Relaxed structures from a DFT study of the gas-phase addition MoO2I2 + SiH4 → MoH(O)(SiH3O)I2

They can include metastable forms and fragments. Learned potentials proposed many of the starting structures.

A free molecule (4 H, 2 I, 1 Mo, 2 O and 1 Si atoms, singlet), relaxed in ωB97X-D3(BJ):
10
pbc="F F F"
Mo -0.361 -1.189 -0.708
H -1.811 -1.521 0.03
I 0.026 -2.063 1.735
I -2.279 0.012 -1.999
O 0.042 -2.475 -1.65
O 0.82 0.222 -0.529
Si 0.878 1.492 0.559
H 1.903 1.169 1.577
H -0.456 1.645 1.189
H 1.237 2.708 -0.204
